Relaxed surfaces of HgI3Sb3Ge20 (Pm-3n)

Miller indices refer to the conventional cell with roughly a = 10.8 Å. A slab's termination, or an adsorbate's site, needn't be the most stable one. Unless it was free, the lattice is the bulk crystal's, which may come from another functional.

A (100) slab (40 Ge, 2 Hg, 6 I and 6 Sb atoms), relaxed in r2SCAN+rVV10 with the first 21 atoms held:
54
Lattice="10.8488 0 0 0 10.8488 0 0 0 25.1288" pbc="T T F"
Hg 0 0 11.317
I 5.424 2.712 11.317
Ge 1.248 3.21 11.317
Ge 9.601 3.21 11.317
Sb 2.712 5.424 11.317
Sb 8.137 5.424 11.317
Ge 1.248 7.639 11.317
Ge 9.601 7.639 11.317
I 5.424 8.137 11.317
Ge 3.21 0 12.564
Ge 7.639 0 12.564
Ge 2.006 2.006 13.323
Ge 8.843 2.006 13.323
Ge 2.006 8.843 13.323
Ge 8.843 8.843 13.323
Ge 4.177 5.424 13.531
Ge 6.672 5.424 13.531
Sb 5.424 0 14.029
I 0 5.424 14.029
Ge 0 1.248 14.527
Ge 0 9.601 14.527
Ge 5.433 8.864 7.036
Ge 2.852 3.742 7.475
Ge 7.104 2.938 7.685
Ge 0.049 9.447 7.748
I 0.636 5.269 7.936
Ge 7.023 7.568 8.368
Sb 5.519 0.335 8.572
Ge 3.956 7.699 8.611
Ge 0.029 0.888 8.687
Ge 6.667 5.123 9.044
Ge 4.157 5.264 9.066
Ge 8.801 2.036 9.306
Ge 2.081 2.123 9.278
Ge 8.934 8.849 9.278
Ge 1.974 8.952 9.338
Ge 3.279 0.121 10.065
Ge 7.664 10.84 10.091
Ge 3.444 3.409 14.695
Ge 3.583 7.53 14.682
Ge 7.36 7.47 14.719
Ge 7.475 3.456 14.796
Ge 5.457 2.223 15.483
Ge 5.473 8.77 15.913
Ge 1.6 4.192 16.145
Ge 9.067 6.346 16.115
Ge 1.773 6.686 16.105
Sb 10.732 8.335 16.941
Sb 10.691 2.44 17
Ge 8.447 4.06 17.035
Hg 5.294 5.446 17.029
I 7.693 0.105 17.362
I 3.263 0.07 17.452
Ge 5.457 1.635 17.918

A (111) slab (80 Ge, 4 Hg, 12 I and 12 Sb atoms), relaxed in r2SCAN+rVV10 with the first 42 atoms held:
108
Lattice="15.3425 0 0 7.6712 13.287 0 0 0 26.5916" pbc="T T F"
Ge 8.553 2.317 11.172
Ge 5.401 4.721 11.172
Ge 9.059 6.249 11.172
Ge 14.46 3.13 11.747
Ge 20.744 10.958 11.747
Ge 10.823 12.486 11.747
Ge 2.837 1.638 11.773
Ge 12.506 1.638 11.773
Ge 7.671 10.011 11.773
Sb 13.425 5.536 12.18
I 17.26 5.536 12.18
I 11.507 8.858 12.18
Sb 19.178 8.858 12.18
Sb 13.425 12.18 12.18
I 17.26 12.18 12.18
Ge 6.789 1.299 12.613
Ge 4.834 2.791 12.588
Ge 10.508 2.791 12.588
Ge 10.823 5.23 12.613
Ge 5.401 6.758 12.613
Ge 7.671 7.705 12.588
Ge 16.225 2.112 13.188
Ge 9.059 11.467 13.188
Ge 20.744 12.995 13.188
Ge 15.342 8.858 13.404
Hg 7.671 4.429 13.746
Ge 0 0 14.089
Ge 14.46 6.746 14.304
Ge 17.612 9.15 14.304
Ge 13.955 10.678 14.304
Ge 7.671 1.153 14.904
Ge 9.941 2.1 14.879
Ge 4.519 3.628 14.879
Ge 4.834 6.067 14.904
Ge 10.508 6.067 14.904
Ge 8.553 7.559 14.879
I 3.836 0 15.312
Sb 11.507 0 15.312
Sb 1.918 3.322 15.312
I 13.425 3.322 15.312
I 5.753 9.965 15.312
Sb 9.589 9.965 15.312
Ge 0 0 6.812
Hg 15.342 8.858 7.423
Ge 7.671 4.429 7.872
I 6.152 1.787 8.197
I 10.719 4.434 8.197
I 6.143 7.066 8.197
Ge 15.277 5.67 8.3
Ge 18.136 10.395 8.3
Ge 12.614 10.509 8.3
Ge 1.904 0.324 8.396
Ge 14.109 1.487 8.396
Ge 7 11.475 8.396
Sb 9.402 1.193 8.85
Sb 4.004 4.548 8.85
Sb 9.608 7.545 8.85
Ge 12.02 0.734 9.527
Ge 2.297 2.51 9.527
Ge 15.311 3.398 9.45
Ge 8.696 10.043 9.527
Ge 10.63 11.615 9.45
Ge 20.086 11.56 9.45
Ge 17.392 6.209 9.556
Ge 12.024 8.408 9.556
Ge 16.612 11.957 9.556
Ge 14.007 6.981 10.018
Ge 17.636 8.64 10.018
Ge 14.384 10.953 10.018
Ge 7.671 4.429 10.38
Hg 0 0 10.669
Ge 15.342 8.858 10.958
Ge 12.524 7.181 15.745
Ge 18.204 7.256 15.745
Ge 15.299 12.137 15.745
Ge 16.231 5.746 15.79
Ge 12.203 9.645 15.79
Ge 17.593 11.183 15.79
Ge 6.191 2.497 16.348
Ge 10.085 4.113 16.348
Ge 6.738 6.677 16.348
Ge 0 0 16.529
Ge 7.671 4.429 16.571
Hg 15.342 8.858 17.179
Ge 13.061 0.191 17.468
Ge 1.306 1.881 17.468
Ge 8.647 11.216 17.468
Ge 3.304 0.484 17.938
Ge 13.271 2.62 17.938
Ge 6.438 10.184 17.938
Ge 13.06 6.323 18.004
Ge 18.679 8.149 18.004
Ge 14.288 12.102 18.004
Ge 15.384 5.424 18.1
Ge 12.348 10.538 18.1
Ge 18.295 10.611 18.1
Sb 5.729 1.294 18.675
Sb 11.357 4.315 18.675
Sb 5.927 7.678 18.675
I 9.568 0.847 18.915
I 3.621 4.578 18.915
I 9.825 7.862 18.915
Ge 15.359 3.154 19.169
Ge 10.394 11.695 19.169
Ge 20.274 11.725 19.169
Ge 17.259 6.581 19.389
Ge 12.412 8.336 19.389
Ge 16.356 11.657 19.389

A (110) slab (80 Ge, 4 Hg, 12 I and 12 Sb atoms), relaxed in r2SCAN+rVV10:
108
Lattice="10.8488 0 0 0 15.3425 0 0 0 29.6225" pbc="T T F"
I 1.493 0.992 6.76
I 3.931 6.679 6.76
Sb 2.712 3.836 6.9
I 2.712 11.507 7.179
Ge 0.089 9.231 7.549
Ge 5.335 13.782 7.549
Ge 3.594 0.101 8.346
Ge 1.83 7.571 8.346
Ge 6.804 2.475 8.632
Ge 9.469 5.196 8.632
Ge 9.302 7.691 8.623
Ge 6.971 15.323 8.623
Ge 4.282 2.501 8.682
Ge 1.142 5.17 8.682
Sb 5.385 9.566 8.661
Sb 0.039 13.448 8.661
Ge 0.01 10.869 9.516
Ge 5.414 12.145 9.516
Ge 3.309 8.611 10.112
Ge 7.484 8.595 10.094
Ge 2.115 14.403 10.112
Ge 8.789 14.418 10.094
Ge 8.832 10.498 10.936
Ge 7.441 12.516 10.936
Hg 5.407 0.009 10.989
Ge 7.44 2.841 10.993
Ge 3.434 2.853 10.977
Ge 1.99 4.818 10.977
Ge 8.833 4.83 10.993
Hg 0.017 7.663 10.989
Ge 1.997 10.517 10.959
Ge 3.427 12.497 10.959
Ge 2.198 0.88 11.825
Ge 8.665 0.868 11.844
Ge 3.227 6.791 11.825
Ge 7.608 6.803 11.844
Ge 5.43 3.136 12.385
Ge 10.843 4.536 12.385
Sb 0.004 1.932 12.905
Sb 5.421 5.74 12.905
I 5.399 9.57 12.933
I 0.026 13.444 12.933
Ge 9.591 9.948 13.214
Ge 1.243 9.962 13.229
Ge 4.181 13.052 13.229
Ge 6.682 13.065 13.214
Ge 1.995 7.68 13.782
Ge 8.825 7.68 13.809
Ge 3.43 15.333 13.782
Ge 7.448 15.334 13.809
Ge 5.435 1.37 14.125
Ge 10.838 6.301 14.125
I 2.712 3.836 14.811
I 8.137 3.836 14.811
Sb 2.712 11.507 14.824
Sb 8.137 11.507 14.798
Ge 0.011 1.37 15.498
Ge 5.414 6.301 15.498
Ge 3.401 7.68 15.814
Ge 7.419 7.68 15.84
Ge 2.023 15.334 15.814
Ge 8.854 15.333 15.84
Ge 4.167 9.948 16.409
Ge 6.668 9.962 16.394
Ge 1.257 13.065 16.409
Ge 9.606 13.052 16.394
Sb 5.428 1.932 16.717
Sb 10.845 5.74 16.717
I 10.823 9.57 16.69
I 5.45 13.444 16.69
Ge 0.006 3.136 17.237
Ge 5.418 4.536 17.237
Ge 3.241 0.868 17.779
Ge 7.622 0.88 17.797
Ge 2.184 6.803 17.779
Ge 8.651 6.791 17.797
Hg 10.832 0.009 18.634
Ge 2.016 2.841 18.629
Ge 8.858 2.853 18.646
Ge 3.408 4.83 18.629
Ge 7.415 4.818 18.646
Hg 5.441 7.663 18.634
Ge 3.408 10.498 18.686
Ge 7.421 10.517 18.663
Ge 2.016 12.516 18.686
Ge 8.852 12.497 18.663
Ge 2.06 8.595 19.528
Ge 8.734 8.611 19.51
Ge 3.364 14.418 19.528
Ge 7.539 14.403 19.51
Ge 5.435 10.869 20.106
Ge 10.838 12.145 20.106
Ge 9.707 2.501 20.94
Ge 6.566 5.17 20.94
Ge 1.38 2.475 20.99
Ge 4.045 5.196 20.99
Ge 3.877 7.691 20.999
Sb 10.81 9.566 20.962
Sb 5.463 13.448 20.962
Ge 1.547 15.323 20.999
Ge 9.019 0.101 21.277
Ge 7.255 7.571 21.277
Ge 5.513 9.231 22.073
Ge 10.76 13.782 22.073
I 8.137 11.507 22.443
Sb 8.137 3.836 22.723
I 6.918 0.992 22.863
I 9.355 6.679 22.863

A (111) slab (160 Ge, 8 Hg, 24 I and 24 Sb atoms), relaxed in r2SCAN+rVV10:
216
Lattice="15.3425 0 0 0 26.5739 0 0 0 26.8071" pbc="T T F"
Hg 0.021 0.005 7.066
Ge 2.015 6.593 7.388
Ge 9.637 19.89 7.436
Ge 4.723 21.589 7.41
Ge 8.636 24.954 7.417
Ge 7.433 3.063 7.491
Ge 14.259 18.587 7.514
Ge 0.061 3.144 7.943
Ge 2.786 24.915 7.929
Ge 12.535 25.008 7.933
Ge 5.023 11.78 7.999
Ge 10.299 11.764 7.989
Ge 7.737 16.467 8.008
I 9.453 1.09 8.066
I 3.714 4.599 8.218
I 9.815 7.814 8.245
I 1.885 14.156 8.209
I 11.556 17.857 8.168
I 2.156 21.087 8.304
Sb 3.772 17.63 8.43
Sb 11.374 4.201 8.46
Sb 5.945 7.713 8.486
Ge 12.371 8.253 8.508
Ge 1.081 11.699 8.499
Sb 13.316 14.663 8.547
Sb 5.729 1.204 8.742
Sb 13.518 21.031 8.729
Ge 0.281 5.476 8.933
Ge 7.842 18.814 8.944
Ge 4.777 23.683 8.93
Ge 5.458 19.71 8.987
Ge 10.459 23.927 8.952
Ge 3.31 8.017 9.061
Ge 3.194 10.518 9.122
Ge 12.216 10.665 9.133
Ge 10.836 21.418 9.073
Ge 6.735 25.264 9.063
Ge 3.204 0.448 9.169
Ge 13.319 2.554 9.183
Ge 13.205 6.041 9.169
Ge 14.139 12.213 9.24
Ge 5.645 15.959 9.225
Ge 14.167 23.59 9.161
Ge 6.454 10.186 9.264
Ge 10.916 13.813 9.28
Ge 13.061 0.138 9.682
Ge 1.286 1.908 9.708
Ge 5.396 13.538 9.717
Ge 1.064 24.521 9.685
Ge 7.641 4.236 9.827
Ge 8.633 11.241 9.758
Ge 8.95 15.228 9.769
Ge 15.207 17.848 9.84
Hg 0.086 8.78 9.915
Hg 7.655 22.129 9.878
Ge 2.236 17.489 10.615
Ge 0.013 26.565 10.646
Ge 9.944 4.036 10.714
Ge 6.79 6.445 10.67
Ge 7.661 13.32 10.684
Ge 13.894 15.979 10.804
Ge 14.438 19.908 10.936
Ge 6.244 2.555 10.954
Ge 0.971 5.733 11.294
Ge 8.564 19.085 11.299
Ge 4.872 20.443 11.288
Ge 4.567 22.9 11.268
Ge 9.886 24.45 11.302
Ge 12.524 7.13 11.358
Ge 2.943 7.224 11.37
Ge 12.166 9.639 11.394
Ge 2.28 11.216 11.361
Ge 15.292 12.209 11.445
Ge 10.524 20.581 11.386
Ge 7.609 25.39 11.371
I 13.488 3.247 11.798
Sb 3.82 13.333 11.847
I 13.471 23.335 11.779
Sb 11.511 26.474 11.838
I 3.767 26.565 11.795
Sb 1.884 3.318 11.888
Sb 9.568 9.931 11.872
I 5.794 10.011 11.909
I 11.438 13.273 11.9
I 5.762 16.565 11.878
Sb 9.528 16.686 11.92
Sb 2.011 23.308 11.853
Ge 2.849 19.349 12.145
Ge 9.938 2.015 12.204
Ge 10.51 5.955 12.172
Ge 8.553 7.456 12.202
Ge 2.22 15.474 12.204
Ge 0.936 20.913 12.249
Ge 7.648 1.078 12.288
Ge 4.905 6.044 12.255
Ge 15.285 14.543 12.259
Ge 12.155 16.992 12.318
Ge 12.476 19.439 12.325
Ge 4.492 3.621 12.355
Ge 14.528 6.706 12.749
Ge 2.295 9.119 12.778
Ge 13.982 10.645 12.815
Ge 6.79 20.058 12.759
Ge 9.923 22.465 12.81
Ge 6.254 23.937 12.789
Ge 7.644 13.326 13.126
Ge 0.011 26.566 13.102
Hg 7.675 4.371 13.405
Hg 15.338 17.774 13.402
Ge 0.027 8.818 13.681
Ge 7.66 22.153 13.705
Ge 0.881 2.087 14.048
Ge 9.032 11.5 13.992
Ge 5.376 13.026 14.029
Ge 1.417 24.782 14.018
Ge 13.091 26.254 13.997
Ge 8.486 15.439 14.058
Ge 10.538 2.706 14.482
Ge 10.858 5.153 14.489
Ge 7.729 7.602 14.548
Ge 3.179 18.524 14.452
Ge 0.023 21.067 14.519
Ge 6.735 1.232 14.558
Ge 5.451 6.671 14.604
Ge 14.461 14.689 14.605
Ge 2.766 16.101 14.552
Ge 12.503 16.19 14.635
Ge 13.076 20.13 14.603
Ge 4.822 2.796 14.662
Sb 13.486 5.458 14.887
I 1.909 5.58 14.929
I 11.576 8.872 14.907
I 1.878 12.134 14.898
Sb 13.445 12.214 14.935
Sb 5.787 18.827 14.919
Sb 3.851 8.812 14.96
I 9.525 18.898 15.009
I 3.904 22.154 15.013
Sb 11.502 22.245 14.969
Sb 5.66 25.411 14.954
I 9.543 25.384 15.028
Ge 12.49 1.564 15.421
Ge 7.722 9.936 15.362
Ge 5.391 10.929 15.446
Ge 10.847 12.506 15.413
Ge 4.729 14.921 15.437
Ge 10.489 15.015 15.449
Ge 0.062 23.328 15.436
Ge 2.8 1.702 15.519
Ge 14.449 3.06 15.508
Ge 6.701 16.412 15.513
Ge 13.128 24.269 15.505
Ge 3.104 25.819 15.539
Ge 8.576 2.237 15.871
Ge 1.428 19.589 15.854
Ge 9.12 6.166 16.003
Ge 0.01 8.825 16.123
Ge 0.881 15.7 16.137
Ge 13.07 18.109 16.093
Ge 5.435 4.656 16.192
Ge 7.658 22.154 16.162
Hg 0.017 0.016 16.929
Hg 7.585 13.365 16.892
Ge 7.806 4.297 16.967
Ge 14.063 6.917 17.038
Ge 14.381 10.904 17.049
Ge 0.03 17.909 16.98
Ge 2.275 8.607 17.09
Ge 6.386 20.236 17.099
Ge 9.952 22.007 17.125
Ge 6.608 24.198 17.122
Ge 12.097 8.332 17.527
Ge 1.218 11.959 17.543
Ge 2.026 6.186 17.582
Ge 8.875 9.932 17.568
Ge 9.809 16.104 17.638
Ge 9.694 19.591 17.625
Ge 4.468 21.697 17.638
Ge 8.847 25.129 17.646
Ge 12.178 0.727 17.734
Ge 10.797 11.48 17.674
Ge 4.477 11.627 17.685
Ge 4.362 14.128 17.746
Ge 0.936 23.455 17.744
Ge 2.213 2.435 17.82
Ge 15.171 3.331 17.863
Ge 7.39 16.669 17.874
Ge 12.555 24.792 17.855
Ge 2.895 25.036 17.877
Sb 9.495 1.114 18.078
Sb 1.942 20.94 18.065
Sb 9.697 7.482 18.26
Ge 6.59 10.446 18.308
Ge 10.642 13.892 18.299
Sb 1.726 14.432 18.321
Sb 11.64 17.943 18.347
Sb 3.899 4.515 18.377
I 5.516 1.058 18.503
I 11.457 4.288 18.639
I 5.786 7.989 18.598
I 13.199 14.331 18.562
I 3.957 17.546 18.59
I 13.561 21.055 18.741
Ge 15.277 5.678 18.799
Ge 2.649 10.365 18.808
Ge 12.714 10.381 18.818
Ge 7.61 19.001 18.864
Ge 10.479 23.71 18.874
Ge 4.885 23.804 18.878
Ge 8.754 3.558 19.293
Ge 0.239 19.082 19.316
Ge 2.948 0.555 19.397
Ge 13.376 2.255 19.371
Ge 5.656 15.552 19.419
Ge 14.377 23.765 19.39
Hg 7.65 22.14 19.741

A (111) slab (80 Ge, 4 Hg, 12 I and 12 Sb atoms), relaxed in r2SCAN+rVV10 with the first 45 atoms held:
108
Lattice="15.3425 0 0 7.6712 13.287 0 0 0 27.4923" pbc="T T F"
Ge 14.46 3.13 11.747
Ge 20.744 10.958 11.747
Ge 10.823 12.486 11.747
Ge 2.837 1.638 11.773
Ge 12.506 1.638 11.773
Ge 7.671 10.011 11.773
Sb 13.425 5.536 12.18
I 17.26 5.536 12.18
I 11.507 8.858 12.18
Sb 19.178 8.858 12.18
Sb 13.425 12.18 12.18
I 17.26 12.18 12.18
Ge 6.789 1.299 12.613
Ge 4.834 2.791 12.588
Ge 10.508 2.791 12.588
Ge 10.823 5.23 12.613
Ge 5.401 6.758 12.613
Ge 7.671 7.705 12.588
Ge 16.225 2.112 13.188
Ge 9.059 11.467 13.188
Ge 20.744 12.995 13.188
Ge 15.342 8.858 13.404
Hg 7.671 4.429 13.746
Ge 0 0 14.089
Ge 14.46 6.746 14.304
Ge 17.612 9.15 14.304
Ge 13.955 10.678 14.304
Ge 7.671 1.153 14.904
Ge 9.941 2.1 14.879
Ge 4.519 3.628 14.879
Ge 4.834 6.067 14.904
Ge 10.508 6.067 14.904
Ge 8.553 7.559 14.879
I 3.836 0 15.312
Sb 11.507 0 15.312
Sb 1.918 3.322 15.312
I 13.425 3.322 15.312
I 5.753 9.965 15.312
Sb 9.589 9.965 15.312
Ge 16.225 5.728 15.745
Ge 12.506 7.22 15.72
Ge 18.179 7.22 15.72
Ge 12.19 9.659 15.745
Ge 17.612 11.187 15.745
Ge 15.342 12.134 15.72
Ge 0 0 6.852
Ge 15.293 5.668 8.325
Ge 18.13 10.41 8.325
Ge 12.605 10.496 8.325
Ge 1.941 0.324 8.406
Ge 14.091 1.519 8.406
Ge 6.982 11.444 8.406
Sb 9.409 1.227 8.796
Sb 4.029 4.525 8.796
Sb 9.575 7.535 8.796
I 5.564 1.103 8.992
I 11.605 4.267 8.992
I 5.844 7.917 8.992
Ge 11.991 0.725 9.539
Ge 2.304 2.54 9.539
Ge 15.32 3.428 9.457
Ge 17.426 6.212 9.542
Ge 12.009 8.376 9.542
Ge 8.719 10.022 9.539
Ge 10.651 11.592 9.457
Ge 20.056 11.554 9.457
Ge 16.592 11.986 9.542
Ge 14.018 6.976 10.021
Ge 17.635 8.652 10.021
Ge 14.375 10.946 10.021
Hg 0 0 10.667
Ge 7.671 4.429 10.908
Ge 15.342 8.858 10.95
Ge 8.604 2.192 11.14
Ge 5.268 4.74 11.14
Ge 9.142 6.355 11.14
Ge 6.201 2.503 16.353
Ge 10.074 4.119 16.353
Ge 6.739 6.665 16.353
Ge 0 0 16.533
Ge 7.671 4.429 16.586
Hg 15.342 8.858 16.836
Ge 13.053 0.217 17.462
Ge 1.333 1.875 17.462
Ge 8.628 11.196 17.462
Ge 3.34 0.485 17.946
Ge 13.252 2.65 17.946
Ge 6.422 10.152 17.946
Ge 15.366 5.446 18.039
Ge 13.034 6.322 17.957
Ge 18.693 8.127 17.957
Ge 12.376 10.544 18.039
Ge 18.286 10.584 18.039
Ge 14.3 12.125 17.957
I 9.501 0.941 18.511
I 3.736 4.588 18.511
I 9.777 7.758 18.511
Sb 5.769 1.325 18.699
Sb 11.311 4.333 18.699
Sb 5.934 7.629 18.699
Ge 16.597 7.342 19.098
Ge 13.402 8.53 19.098
Ge 16.029 10.702 19.098
Ge 15.393 3.179 19.157
Ge 10.399 11.653 19.157
Ge 20.235 11.741 19.157
Hg 0 0 20.046
Ge 15.342 8.858 20.653

A (211) slab (120 Ge, 6 Hg, 18 I and 18 Sb atoms), relaxed in r2SCAN+rVV10 with the first 54 atoms held:
162
Lattice="15.3425 0 0 0 18.7906 0 0 0 27.0576" pbc="T T F"
Ge 9.941 2.574 11.569
Ge 5.401 11.969 11.569
Hg 7.671 0 11.861
Ge 7.671 3.474 11.861
I 3.836 4.698 11.861
Sb 11.507 4.698 11.861
Ge 7.671 5.921 11.861
Hg 7.671 9.395 11.861
Ge 7.671 12.87 11.861
Sb 3.836 14.093 11.861
I 11.507 14.093 11.861
Ge 7.671 15.316 11.861
Ge 9.941 6.822 12.153
Ge 5.401 16.217 12.153
Ge 4.519 8.262 12.662
Ge 10.823 17.657 12.662
Ge 0 4.29 13.014
Sb 1.918 7.829 12.968
I 13.425 7.829 12.968
Ge 0 13.685 13.014
I 1.918 17.225 12.968
Sb 13.425 17.225 12.968
Ge 0.882 1.999 13.159
Ge 14.46 11.394 13.159
Ge 4.834 1.158 13.499
Ge 10.508 1.158 13.499
Ge 4.834 10.553 13.499
Ge 10.508 10.553 13.499
Ge 6.283 6.822 13.681
Ge 9.059 16.217 13.681
Ge 6.789 2.574 13.973
Ge 13.073 4.265 13.961
Ge 8.553 11.969 13.973
Ge 2.27 13.66 13.961
Ge 14.46 0.558 14.178
Ge 9.941 8.262 14.19
Ge 0.882 9.953 14.178
Ge 5.401 17.657 14.19
Ge 1.388 5.705 14.47
Ge 13.955 15.101 14.47
Ge 2.837 1.974 14.652
Ge 12.506 1.974 14.652
Ge 2.837 11.369 14.652
Ge 12.506 11.369 14.652
Ge 8.553 1.133 14.991
Ge 6.789 10.528 14.991
Ge 7.671 8.237 15.137
Ge 7.671 17.632 15.137
Sb 5.753 4.698 15.183
I 9.589 4.698 15.183
I 5.753 14.093 15.183
Sb 9.589 14.093 15.183
Ge 3.152 4.265 15.489
Ge 12.19 13.66 15.489
I 8.815 7.521 6.354
I 6.527 16.916 6.354
Ge 2.471 8.798 6.938
Ge 12.872 18.193 6.938
Ge 15.325 2.898 7.18
Hg 0.075 6.298 7.217
Ge 0.018 12.293 7.18
Hg 15.267 15.694 7.217
Sb 11.307 1.687 7.282
Sb 4.036 11.082 7.282
I 3.84 1.348 7.536
I 11.502 10.744 7.536
Ge 14.821 0.578 7.894
Ge 0.521 9.974 7.894
Sb 5.754 4.489 8.225
Sb 9.588 13.884 8.225
Ge 13.197 3.13 8.492
Ge 12.458 7.418 8.477
Ge 2.145 12.525 8.492
Ge 2.885 16.813 8.477
Ge 8.538 7.992 8.841
Ge 6.804 17.387 8.841
Ge 2.791 7.451 9.064
Ge 12.551 16.847 9.064
Ge 7.647 0.875 9.222
Ge 1.291 3.583 9.21
Ge 3.327 5.022 9.183
Ge 7.696 10.27 9.222
Ge 14.051 12.979 9.21
Ge 12.016 14.417 9.183
Ge 10.056 1.125 9.536
Ge 14.384 8.746 9.46
Ge 5.287 10.52 9.536
Ge 0.958 18.141 9.46
Ge 13.044 5.286 9.749
Ge 6.671 6.604 9.709
Ge 2.299 14.681 9.749
Ge 8.672 15.999 9.709
Ge 6.164 2.627 10.08
Ge 10.672 8.114 10.133
Ge 9.178 12.022 10.08
Ge 4.67 17.509 10.133
Ge 4.803 8.2 10.221
Ge 10.54 17.595 10.221
Ge 0.837 7.403 10.565
Ge 14.505 16.798 10.565
Sb 1.887 1.484 10.742
Ge 15.32 5.101 10.695
Sb 13.456 10.879 10.742
Ge 0.022 14.496 10.695
I 13.432 1.635 10.834
I 1.911 11.03 10.834
Ge 4.485 1.048 11.032
Ge 10.857 10.443 11.032
Ge 13.164 5.712 15.995
Ge 2.178 15.107 15.995
Hg 0.009 3.198 16.225
I 3.882 7.849 16.21
Hg 15.334 12.593 16.225
I 11.46 17.244 16.21
Ge 0.088 6.613 16.332
Sb 11.496 7.801 16.323
Ge 0.047 9.049 16.3
Ge 15.254 16.009 16.332
Sb 3.846 17.196 16.323
Ge 15.295 18.444 16.3
Ge 2.251 0.516 16.54
Ge 13.091 9.912 16.54
Ge 12.132 1.999 17.107
Ge 3.21 11.394 17.107
I 5.715 1.569 17.272
I 9.628 10.965 17.272
Sb 9.524 1.481 17.438
Sb 5.818 10.876 17.438
Ge 7.705 7.578 17.535
Ge 7.638 16.973 17.535
Ge 6.623 5.326 17.631
Ge 8.719 14.721 17.631
Ge 8.716 3.999 17.655
Ge 6.626 13.395 17.655
Ge 12.666 4.288 17.983
Ge 3.018 4.391 17.978
Ge 2.677 13.683 17.983
Ge 12.325 13.786 17.978
Ge 13.869 0.525 18.115
Ge 1.473 9.921 18.115
Ge 10.561 5.455 18.358
Ge 4.782 14.85 18.358
Ge 2.302 2.071 18.464
Ge 0.981 5.805 18.491
Ge 13.041 11.466 18.464
Ge 14.362 15.2 18.491
Ge 10.009 7.841 18.587
Ge 5.333 17.236 18.587
Ge 15.25 2.418 18.886
Ge 4.398 7.526 18.886
Ge 0.093 11.813 18.886
Ge 10.944 16.921 18.886
Ge 6.448 8.969 19.243
Ge 8.894 18.364 19.243
Ge 4.909 5.123 19.403
Ge 10.433 14.519 19.403
Ge 14.461 4.561 19.752
Ge 0.882 13.956 19.752
Sb 1.946 7.955 19.858
Sb 13.397 17.35 19.858
I 3.097 1.08 20.682
I 12.245 10.476 20.682
